Relaxed surfaces of GeBi2Se4 (R-3m)

Miller indices refer to the conventional cell with roughly a = 4.1 Å, c = 39.1 Å. A slab's termination, or an adsorbate's site, needn't be the most stable one. Unless it was free, the lattice is the bulk crystal's, which may come from another functional.

A (0001) slab (2 Bi, 1 Ge and 4 Se atoms), relaxed in r2SCAN+rVV10:
7
Lattice="4.0917 0 0 -2.0458 3.5435 0 0 0 24.6862" pbc="T T F"
Se 0 0 7.232
Bi 0 2.362 8.804
Se 2.046 1.181 10.784
Ge 0 0 12.343
Se 0 2.362 13.902
Bi 2.046 1.181 15.882
Se 0 0 17.454
